Relaxed surfaces of IrPt4Co4 (I4/mmm)

Miller indices refer to the conventional cell with roughly a = 2.7 Å, c = 33.3 Å. A slab's termination, or an adsorbate's site, needn't be the most stable one. Unless it was free, the lattice is the bulk crystal's, which may come from another functional.

A (001) slab (4 Co, 1 Ir and 4 Pt atoms, net moment 10.9 μB), relaxed in r2SCAN:
9
Lattice="2.7001 0 0 0 2.7001 0 0 0 28.9117" pbc="T T F"
Pt 0 0 7.198
Co 1.35 1.35 8.941
Pt 0 0 10.837
Co 1.35 1.35 12.676
Ir 0 0 14.456
Co 1.35 1.35 16.235
Pt 0 0 18.074
Co 1.35 1.35 19.971
Pt 0 0 21.714

A (001) slab with O added as an adsorbate (20 Co, 5 Ir, 1 O and 20 Pt atoms, net moment 54.6 μB), relaxed in r2SCAN with the first 25 atoms held:
46
Lattice="2.7001 5.4002 0 -5.4002 2.7001 0 0 0 28.9117" pbc="T T F"
Pt 0 0 5.948
Pt -2.7 2.7 5.948
Pt 0 2.7 5.948
Pt -2.7 5.4 5.948
Pt 0 5.4 5.948
Co -1.35 1.35 7.691
Co -4.05 4.05 7.691
Co -1.35 4.05 7.691
Co 1.35 4.05 7.691
Co -1.35 6.75 7.691
Pt 0 0 9.587
Pt -2.7 2.7 9.587
Pt 0 2.7 9.587
Pt -2.7 5.4 9.587
Pt 0 5.4 9.587
Co -1.35 1.35 11.426
Co -4.05 4.05 11.426
Co -1.35 4.05 11.426
Co 1.35 4.05 11.426
Co -1.35 6.75 11.426
Ir 0 0 13.206
Ir -2.7 2.7 13.206
Ir 0 2.7 13.206
Ir -2.7 5.4 13.206
Ir 0 5.4 13.206
Co -1.344 1.353 14.991
Co -4.057 4.048 14.991
Co -1.351 4.05 14.989
Co 1.35 4.05 14.988
Co -1.349 6.75 14.989
Pt -2.7 2.7 16.841
Pt 0.003 2.701 16.842
Pt -2.699 5.394 16.842
Pt -0.001 5.406 16.842
Pt 2.697 5.399 16.842
Co -1.357 1.359 18.723
Co -4.043 4.041 18.723
Co -1.289 4.029 18.715
Co 1.35 4.05 18.715
Co -1.411 6.771 18.715
Pt -2.7 2.7 20.447
Pt -2.68 5.384 20.448
Pt -0.02 5.416 20.448
Pt 0.021 2.788 20.577
Pt -2.721 8.012 20.577
O 0 1.35 21.881

A (001) slab with O added as an adsorbate (20 Co, 5 Ir, 1 O and 20 Pt atoms, net moment 54.9 μB), relaxed in r2SCAN with the first 25 atoms held:
46
Lattice="2.7001 5.4002 0 -5.4002 2.7001 0 0 0 28.9117" pbc="T T F"
Pt 0 0 5.948
Pt -2.7 2.7 5.948
Pt 0 2.7 5.948
Pt -2.7 5.4 5.948
Pt 0 5.4 5.948
Co -1.35 1.35 7.691
Co -4.05 4.05 7.691
Co -1.35 4.05 7.691
Co 1.35 4.05 7.691
Co -1.35 6.75 7.691
Pt 0 0 9.587
Pt -2.7 2.7 9.587
Pt 0 2.7 9.587
Pt -2.7 5.4 9.587
Pt 0 5.4 9.587
Co -1.35 1.35 11.426
Co -4.05 4.05 11.426
Co -1.35 4.05 11.426
Co 1.35 4.05 11.426
Co -1.35 6.75 11.426
Ir 0 0 13.206
Ir -2.7 2.7 13.206
Ir 0 2.7 13.206
Ir -2.7 5.4 13.206
Ir 0 5.4 13.206
Co -1.35 1.353 14.989
Co -1.35 4.05 14.992
Co -4.047 4.05 14.989
Co 1.347 4.05 14.988
Co -1.35 6.748 14.988
Pt 0 0 16.839
Pt -2.704 2.701 16.843
Pt -0.001 2.696 16.844
Pt -2.698 5.404 16.843
Pt 0.004 5.398 16.843
Co -1.385 1.322 18.725
Co 1.379 4.012 18.725
Co -4.08 4.081 18.722
Co -1.35 4.052 18.677
Co -1.313 6.782 18.723
Pt -5.398 2.7 20.441
Pt -2.705 2.692 20.52
Pt 0.011 2.695 20.524
Pt -2.709 5.405 20.505
Pt 0.003 5.409 20.512
O -1.335 4.009 21.577
